Relaxed structures from a DFT study of Fe on Ag's site at the top of the slip by 1/6[11-2] on (111) in Ag (Fm-3m)

They can include metastable forms and reference structures, such as a clean host or a free molecule. Learned potentials proposed many of the starting structures, and made any amorphous part.

A guest at one site (Ag107Fe, net moment 3.1 μB), relaxed in r2SCAN with the slip held:
108
Lattice="8.7081 -5.0276 0 0 10.0552 0 0.7547 0.4357 21.4072" pbc="T T T"
Ag 5.805 -1.676 1.143
Ag 8.721 -1.698 1.143
Fe 1.451 0.838 1.143
Ag 4.33 0.838 1.142
Ag 7.257 0.838 1.143
Ag 2.89 3.331 1.142
Ag 5.805 3.352 1.143
Ag 8.72 3.372 1.144
Ag 1.451 5.866 1.143
Ag 4.354 5.866 1.143
Ag 7.281 5.866 1.144
Ag 2.89 8.401 1.143
Ag 8.721 -3.36 3.476
Ag 4.358 -0.839 3.511
Ag 7.259 -0.838 3.51
Ag 2.887 1.667 3.473
Ag 5.804 1.675 3.51
Ag 8.708 1.678 3.511
Ag 1.452 4.194 3.511
Ag 4.352 4.189 3.51
Ag 7.254 4.188 3.512
Ag 2.904 6.706 3.51
Ag 5.807 6.702 3.511
Ag 1.451 9.233 3.476
Ag 7.261 -2.516 5.873
Ag 2.901 0.001 5.868
Ag 5.805 -0.001 5.881
Ag 8.709 0.001 5.882
Ag 1.451 2.511 5.868
Ag 4.349 2.511 5.872
Ag 7.256 2.514 5.882
Ag 2.902 5.028 5.881
Ag 5.805 5.027 5.882
Ag 8.71 5.029 5.869
Ag 1.452 7.546 5.873
Ag 4.355 7.542 5.882
Ag 8.709 -1.676 8.249
Ag 1.451 0.838 8.248
Ag 4.352 0.837 8.249
Ag 2.901 3.351 8.249
Ag 8.708 3.353 8.25
Ag 7.258 5.865 8.25
Ag 2.903 8.381 8.249
Ag 5.807 -1.676 8.253
Ag 7.257 0.838 8.254
Ag 5.804 3.351 8.252
Ag 1.452 5.867 8.253
Ag 4.354 5.865 8.254
Ag 6.56 -2.917 10.693
Ag 2.206 -0.402 10.693
Ag 5.108 -0.401 10.694
Ag 8.012 -0.403 10.694
Ag 0.755 2.112 10.693
Ag 3.659 2.112 10.693
Ag 6.56 2.112 10.695
Ag 2.206 4.624 10.694
Ag 5.109 4.625 10.695
Ag 8.011 4.625 10.693
Ag 0.754 7.14 10.693
Ag 3.657 7.14 10.694
Ag 5.108 -2.078 13.068
Ag 8.012 -2.079 13.069
Ag 0.754 0.435 13.068
Ag 3.658 0.436 13.069
Ag 6.56 0.436 13.069
Ag 2.206 2.95 13.069
Ag 5.108 2.949 13.069
Ag 8.013 2.95 13.069
Ag 0.754 5.462 13.068
Ag 3.658 5.463 13.069
Ag 6.561 5.464 13.069
Ag 2.206 7.978 13.069
Ag 8.013 -3.753 15.445
Ag 3.656 -1.24 15.444
Ag 6.559 -1.24 15.44
Ag 2.206 1.274 15.445
Ag 5.107 1.274 15.444
Ag 8.012 1.274 15.44
Ag 0.754 3.786 15.444
Ag 3.657 3.786 15.444
Ag 6.561 3.788 15.442
Ag 2.206 6.3 15.44
Ag 5.109 6.301 15.44
Ag 0.756 8.816 15.445
Ag 6.56 -2.915 17.812
Ag 2.206 -0.4 17.825
Ag 5.104 -0.4 17.82
Ag 8.01 -0.403 17.812
Ag 0.757 2.11 17.825
Ag 3.655 2.11 17.824
Ag 6.561 2.112 17.812
Ag 2.206 4.621 17.82
Ag 5.11 4.625 17.812
Ag 8.016 4.628 17.822
Ag 0.755 7.139 17.812
Ag 3.656 7.138 17.812
Ag 5.106 -2.078 20.183
Ag 8.008 -2.077 20.183
Ag 0.771 0.445 20.221
Ag 3.644 0.444 20.218
Ag 6.558 0.437 20.183
Ag 2.206 2.934 20.218
Ag 5.112 2.951 20.182
Ag 8.013 2.951 20.184
Ag 0.754 5.461 20.183
Ag 3.658 5.461 20.183
Ag 6.562 5.465 20.184
Ag 2.205 7.973 20.183

A guest at one site (Ag107Fe, net moment 3.1 μB), relaxed in r2SCAN with the slip held:
108
Lattice="8.7081 -5.0276 0 0 10.0552 0 0.7547 0.4357 21.4072" pbc="T T T"
Ag 5.805 -1.676 1.146
Ag 8.708 -1.676 1.147
Ag 1.451 0.838 1.146
Ag 4.355 0.838 1.146
Ag 7.257 0.838 1.145
Ag 2.903 3.352 1.146
Ag 5.806 3.352 1.147
Ag 8.708 3.352 1.148
Ag 1.451 5.865 1.146
Ag 4.354 5.866 1.145
Ag 7.257 5.865 1.148
Ag 2.903 8.379 1.147
Ag 8.707 -3.352 3.519
Ag 4.351 -0.837 3.522
Ag 7.255 -0.837 3.518
Ag 2.904 1.677 3.517
Ag 5.807 1.677 3.518
Ag 8.708 1.674 3.518
Ag 1.451 4.187 3.522
Ag 4.356 4.191 3.518
Ag 7.26 4.192 3.525
Ag 2.902 6.701 3.518
Ag 5.804 6.704 3.518
Ag 1.451 9.217 3.519
Ag 7.252 -2.513 5.886
Ag 2.887 0.012 5.903
Ag 5.8 0.003 5.892
Ag 8.708 -0.008 5.891
Ag 1.454 2.494 5.903
Ag 4.359 2.517 5.886
Ag 7.261 2.516 5.892
Ag 2.902 5.022 5.892
Ag 5.809 5.031 5.892
Ag 8.726 5.038 5.912
Ag 1.45 7.537 5.886
Ag 4.347 7.545 5.891
Ag 5.803 -1.677 8.256
Ag 8.728 -1.716 8.251
Fe 1.463 0.845 8.257
Ag 4.32 0.841 8.259
Ag 7.258 0.833 8.256
Ag 2.888 3.321 8.259
Ag 5.804 3.351 8.259
Ag 8.723 3.382 8.26
Ag 1.449 5.864 8.256
Ag 4.351 5.869 8.256
Ag 7.291 5.863 8.26
Ag 2.878 8.417 8.251
Ag 6.562 -2.916 10.69
Ag 2.191 -0.381 10.66
Ag 5.108 -0.401 10.692
Ag 8.017 -0.411 10.684
Ag 0.766 2.088 10.66
Ag 3.66 2.113 10.697
Ag 6.563 2.109 10.694
Ag 2.206 4.624 10.692
Ag 5.108 4.629 10.694
Ag 8.009 4.624 10.699
Ag 0.755 7.141 10.69
Ag 3.653 7.148 10.684
Ag 5.109 -2.079 13.061
Ag 8.015 -2.08 13.057
Ag 0.756 0.436 13.064
Ag 3.656 0.433 13.061
Ag 6.562 0.433 13.061
Ag 2.203 2.95 13.061
Ag 5.108 2.949 13.064
Ag 8.011 2.949 13.067
Ag 0.754 5.464 13.061
Ag 3.656 5.466 13.061
Ag 6.559 5.464 13.067
Ag 2.206 7.982 13.057
Ag 8.012 -3.754 15.435
Ag 3.657 -1.24 15.433
Ag 6.56 -1.241 15.433
Ag 2.207 1.274 15.434
Ag 5.109 1.273 15.433
Ag 8.011 1.273 15.435
Ag 0.754 3.788 15.433
Ag 3.657 3.788 15.433
Ag 6.559 3.787 15.436
Ag 2.206 6.302 15.433
Ag 5.108 6.302 15.435
Ag 0.755 8.815 15.435
Ag 6.56 -2.915 17.808
Ag 2.206 -0.402 17.807
Ag 5.109 -0.402 17.807
Ag 8.011 -0.403 17.808
Ag 0.755 2.112 17.807
Ag 3.658 2.112 17.807
Ag 6.56 2.112 17.808
Ag 2.206 4.625 17.807
Ag 5.109 4.625 17.808
Ag 8.011 4.625 17.808
Ag 0.755 7.138 17.808
Ag 3.657 7.139 17.808
Ag 5.109 -2.077 20.18
Ag 8.012 -2.079 20.181
Ag 0.754 0.436 20.181
Ag 3.657 0.436 20.181
Ag 6.56 0.435 20.18
Ag 2.206 2.949 20.181
Ag 5.109 2.95 20.181
Ag 8.011 2.95 20.181
Ag 0.756 5.464 20.18
Ag 3.657 5.464 20.18
Ag 6.56 5.463 20.181
Ag 2.206 7.978 20.181

A guest at one site (Ag107Fe, net moment 3.1 μB), relaxed in r2SCAN with the slip held:
108
Lattice="8.7081 -5.0276 0 0 10.0552 0 0.7547 0.4357 21.4072" pbc="T T T"
Ag 5.805 -1.678 1.146
Ag 8.707 -1.676 1.147
Ag 4.354 0.837 1.149
Ag 2.902 3.352 1.149
Ag 8.71 3.353 1.148
Ag 1.45 5.866 1.146
Ag 7.259 5.866 1.148
Ag 2.902 8.379 1.147
Ag 1.456 0.84 1.154
Ag 7.254 0.839 1.151
Ag 5.805 3.351 1.151
Ag 4.353 5.863 1.151
Ag 8.715 -3.35 3.523
Ag 4.353 -0.843 3.516
Ag 7.252 -0.838 3.519
Ag 2.925 1.689 3.543
Ag 5.789 1.682 3.537
Ag 8.704 1.678 3.518
Ag 1.447 4.191 3.516
Ag 4.351 4.173 3.537
Ag 7.258 4.19 3.515
Ag 2.9 6.7 3.519
Ag 5.806 6.699 3.518
Ag 1.456 9.223 3.523
Ag 7.259 -2.518 5.885
Ag 2.926 0.031 5.89
Ag 5.793 0.022 5.884
Ag 8.708 0 5.884
Ag 1.49 2.519 5.89
Fe 4.354 2.514 5.885
Ag 7.218 2.509 5.88
Ag 2.915 5.006 5.884
Ag 5.782 4.997 5.88
Ag 8.708 5.028 5.885
Ag 1.449 7.546 5.885
Ag 4.354 7.542 5.884
Ag 4.357 0.855 8.233
Ag 2.919 3.346 8.233
Ag 5.783 3.339 8.227
Ag 8.7 3.35 8.247
Ag 7.251 5.86 8.247
Ag 5.808 -1.672 8.25
Ag 8.713 -1.678 8.252
Ag 1.45 0.837 8.256
Ag 7.262 0.836 8.254
Ag 1.456 5.866 8.25
Ag 4.355 5.871 8.254
Ag 2.903 8.385 8.252
Ag 6.56 -2.916 10.69
Ag 2.206 -0.403 10.694
Ag 5.108 -0.4 10.687
Ag 8.013 -0.402 10.691
Ag 0.754 2.112 10.694
Ag 3.655 2.11 10.688
Ag 6.56 2.114 10.688
Ag 2.208 4.624 10.687
Ag 5.111 4.624 10.688
Ag 8.011 4.625 10.689
Ag 0.755 7.139 10.69
Ag 3.658 7.14 10.691
Ag 5.109 -2.078 13.064
Ag 8.01 -2.078 13.065
Ag 0.753 0.435 13.063
Ag 3.658 0.436 13.063
Ag 6.56 0.436 13.062
Ag 2.207 2.95 13.063
Ag 5.109 2.95 13.062
Ag 8.012 2.949 13.064
Ag 0.755 5.463 13.064
Ag 3.658 5.464 13.062
Ag 6.56 5.464 13.064
Ag 2.206 7.976 13.065
Ag 8.012 -3.754 15.437
Ag 3.658 -1.241 15.436
Ag 6.56 -1.24 15.437
Ag 2.206 1.274 15.435
Ag 5.109 1.274 15.435
Ag 8.011 1.274 15.436
Ag 0.755 3.788 15.436
Ag 3.658 3.787 15.435
Ag 6.56 3.787 15.436
Ag 2.206 6.301 15.437
Ag 5.108 6.301 15.436
Ag 0.755 8.815 15.437
Ag 6.56 -2.916 17.81
Ag 2.206 -0.402 17.81
Ag 5.108 -0.402 17.81
Ag 8.012 -0.402 17.81
Ag 0.755 2.111 17.81
Ag 3.657 2.111 17.81
Ag 6.56 2.112 17.811
Ag 2.206 4.625 17.81
Ag 5.109 4.625 17.811
Ag 8.012 4.626 17.811
Ag 0.755 7.139 17.81
Ag 3.658 7.139 17.81
Ag 5.108 -2.079 20.182
Ag 8.012 -2.078 20.182
Ag 0.755 0.436 20.184
Ag 3.657 0.436 20.184
Ag 6.56 0.435 20.183
Ag 2.206 2.949 20.184
Ag 5.109 2.95 20.184
Ag 8.011 2.95 20.185
Ag 0.754 5.463 20.182
Ag 3.657 5.464 20.183
Ag 6.56 5.463 20.185
Ag 2.206 7.977 20.182

A guest at one site (Ag107Fe, net moment 3.1 μB), relaxed in r2SCAN with the slip held:
108
Lattice="8.7081 -5.0276 0 0 10.0552 0 0.7547 0.4357 21.4072" pbc="T T T"
Ag 5.803 -1.675 1.147
Ag 8.704 -1.675 1.146
Ag 7.255 0.839 1.146
Ag 5.809 3.354 1.145
Ag 8.71 3.353 1.147
Ag 1.45 5.863 1.147
Ag 4.354 5.863 1.146
Ag 7.259 5.867 1.147
Ag 2.902 8.375 1.146
Ag 1.467 0.847 1.185
Ag 4.341 0.846 1.181
Ag 2.903 3.336 1.181
Ag 8.732 -3.352 3.515
Ag 4.341 -0.816 3.514
Ag 7.257 -0.838 3.514
Fe 2.903 1.676 3.514
Ag 5.781 1.676 3.513
Ag 8.708 1.676 3.514
Ag 1.464 4.167 3.514
Ag 4.342 4.169 3.513
Ag 7.257 4.19 3.514
Ag 2.903 6.704 3.514
Ag 5.805 6.704 3.514
Ag 1.463 9.238 3.515
Ag 2.902 0.016 5.846
Ag 1.465 2.506 5.846
Ag 4.338 2.505 5.843
Ag 7.259 -2.515 5.882
Ag 5.809 -0.001 5.881
Ag 8.711 0 5.881
Ag 7.255 2.513 5.881
Ag 2.903 5.032 5.881
Ag 5.803 5.027 5.881
Ag 8.705 5.026 5.883
Ag 1.451 7.544 5.882
Ag 4.355 7.544 5.881
Ag 8.712 -1.678 8.244
Ag 1.454 0.84 8.24
Ag 4.352 0.839 8.239
Ag 2.902 3.349 8.239
Ag 5.8 3.349 8.243
Ag 2.903 8.384 8.244
Ag 5.807 -1.676 8.253
Ag 7.257 0.837 8.253
Ag 8.708 3.352 8.254
Ag 1.452 5.867 8.253
Ag 4.353 5.866 8.253
Ag 7.257 5.865 8.254
Ag 6.559 -2.916 10.694
Ag 2.205 -0.401 10.688
Ag 5.108 -0.4 10.689
Ag 8.012 -0.403 10.691
Ag 0.755 2.11 10.688
Ag 3.658 2.112 10.687
Ag 6.56 2.112 10.691
Ag 2.208 4.624 10.689
Ag 5.109 4.625 10.691
Ag 8.011 4.625 10.693
Ag 0.754 7.138 10.694
Ag 3.657 7.14 10.691
Ag 5.108 -2.077 13.066
Ag 8.012 -2.078 13.064
Ag 0.755 0.436 13.065
Ag 3.658 0.436 13.064
Ag 6.559 0.436 13.065
Ag 2.206 2.95 13.064
Ag 5.109 2.95 13.065
Ag 8.012 2.949 13.067
Ag 0.755 5.463 13.066
Ag 3.657 5.462 13.065
Ag 6.56 5.464 13.067
Ag 2.206 7.978 13.064
Ag 8.013 -3.753 15.44
Ag 3.657 -1.239 15.439
Ag 6.559 -1.24 15.439
Ag 2.205 1.273 15.438
Ag 5.109 1.274 15.44
Ag 8.011 1.274 15.44
Ag 0.755 3.787 15.439
Ag 3.658 3.788 15.44
Ag 6.56 3.787 15.44
Ag 2.206 6.301 15.439
Ag 5.109 6.301 15.44
Ag 0.756 8.816 15.44
Ag 6.56 -2.916 17.811
Ag 2.207 -0.401 17.816
Ag 5.107 -0.402 17.815
Ag 8.01 -0.402 17.812
Ag 0.756 2.112 17.816
Ag 3.657 2.112 17.816
Ag 6.559 2.112 17.815
Ag 2.206 4.624 17.815
Ag 5.109 4.624 17.815
Ag 8.013 4.626 17.813
Ag 0.755 7.139 17.811
Ag 3.657 7.138 17.812
Ag 5.108 -2.079 20.183
Ag 8.011 -2.077 20.183
Ag 0.76 0.439 20.193
Ag 3.657 0.438 20.196
Ag 6.556 0.438 20.191
Ag 2.208 2.948 20.196
Ag 5.106 2.948 20.195
Ag 8.012 2.95 20.183
Ag 0.754 5.463 20.183
Ag 3.657 5.459 20.191
Ag 6.561 5.463 20.183
Ag 2.207 7.977 20.183

A guest at one site (Ag107Fe, net moment 3.1 μB), relaxed in r2SCAN with the slip held:
108
Lattice="8.7081 -5.0276 0 0 10.0552 0 0.7547 0.4357 21.4072" pbc="T T T"
Ag 5.81 -1.676 1.138
Ag 8.71 -1.671 1.141
Ag 1.429 0.825 1.112
Ag 4.347 0.836 1.134
Ag 7.257 0.842 1.139
Ag 2.898 3.346 1.134
Ag 5.805 3.351 1.142
Ag 8.711 3.368 1.12
Ag 1.454 5.869 1.138
Ag 4.358 5.863 1.139
Ag 7.272 5.86 1.12
Ag 2.908 8.378 1.141
Ag 8.708 -3.351 3.507
Ag 4.355 -0.838 3.51
Ag 7.257 -0.836 3.511
Ag 2.898 1.673 3.502
Ag 5.803 1.675 3.509
Ag 8.709 1.678 3.507
Ag 1.452 4.19 3.51
Ag 4.352 4.188 3.509
Ag 7.258 4.19 3.506
Ag 2.904 6.703 3.511
Ag 5.808 6.703 3.507
Ag 1.452 9.217 3.507
Ag 7.257 -2.514 5.881
Ag 2.902 0 5.88
Ag 5.805 0 5.882
Ag 8.709 0.001 5.882
Ag 1.451 2.513 5.88
Ag 4.353 2.513 5.88
Ag 7.257 2.514 5.88
Ag 2.903 5.027 5.882
Ag 5.805 5.027 5.88
Ag 8.708 5.028 5.88
Ag 1.452 7.541 5.881
Ag 4.355 7.542 5.882
Ag 5.805 -1.676 8.255
Ag 8.709 -1.676 8.255
Ag 1.452 0.838 8.255
Ag 4.354 0.838 8.255
Ag 7.257 0.838 8.255
Ag 2.903 3.351 8.255
Ag 5.805 3.351 8.254
Ag 8.708 3.352 8.254
Ag 1.451 5.865 8.255
Ag 4.354 5.866 8.255
Ag 7.257 5.865 8.254
Ag 2.903 8.38 8.255
Ag 6.56 -2.917 10.697
Ag 2.206 -0.402 10.698
Ag 5.109 -0.403 10.697
Ag 8.012 -0.402 10.696
Ag 0.755 2.111 10.698
Ag 3.658 2.112 10.698
Ag 6.56 2.112 10.697
Ag 2.206 4.626 10.697
Ag 5.109 4.625 10.697
Ag 8.011 4.625 10.697
Ag 0.754 7.14 10.697
Ag 3.658 7.139 10.696
Ag 5.108 -2.078 13.069
Ag 8.011 -2.078 13.071
Ag 0.755 0.436 13.071
Ag 3.657 0.436 13.072
Ag 6.56 0.436 13.069
Ag 2.206 2.949 13.072
Ag 5.109 2.95 13.072
Ag 8.011 2.95 13.072
Ag 0.754 5.463 13.069
Ag 3.658 5.463 13.069
Ag 6.56 5.463 13.072
Ag 2.206 7.977 13.071
Ag 8.011 -3.754 15.444
Ag 3.655 -1.239 15.445
Ag 6.558 -1.24 15.44
Ag 2.205 1.273 15.445
Ag 5.111 1.275 15.442
Ag 8.011 1.273 15.442
Ag 0.754 3.785 15.445
Ag 3.659 3.788 15.442
Ag 6.565 3.79 15.45
Ag 2.205 6.3 15.44
Ag 5.108 6.301 15.442
Ag 0.755 8.815 15.444
Ag 6.555 -2.915 17.811
Ag 2.191 -0.397 17.832
Ag 5.105 -0.4 17.812
Ag 8.009 -0.406 17.814
Ag 0.752 2.095 17.832
Ag 3.658 2.112 17.809
Ag 6.565 2.117 17.818
Ag 2.206 4.621 17.812
Ag 5.116 4.627 17.818
Ag 8.034 4.639 17.84
Ag 0.753 7.134 17.811
Ag 3.653 7.139 17.814
Ag 5.109 -2.078 20.18
Ag 8.024 -2.1 20.18
Fe 0.755 0.436 20.18
Ag 3.62 0.431 20.174
Ag 6.558 0.439 20.18
Ag 2.183 2.919 20.174
Ag 5.109 2.95 20.18
Ag 8.034 2.98 20.185
Ag 0.755 5.463 20.18
Ag 3.66 5.46 20.18
Ag 6.597 5.468 20.185
Ag 2.193 7.999 20.18
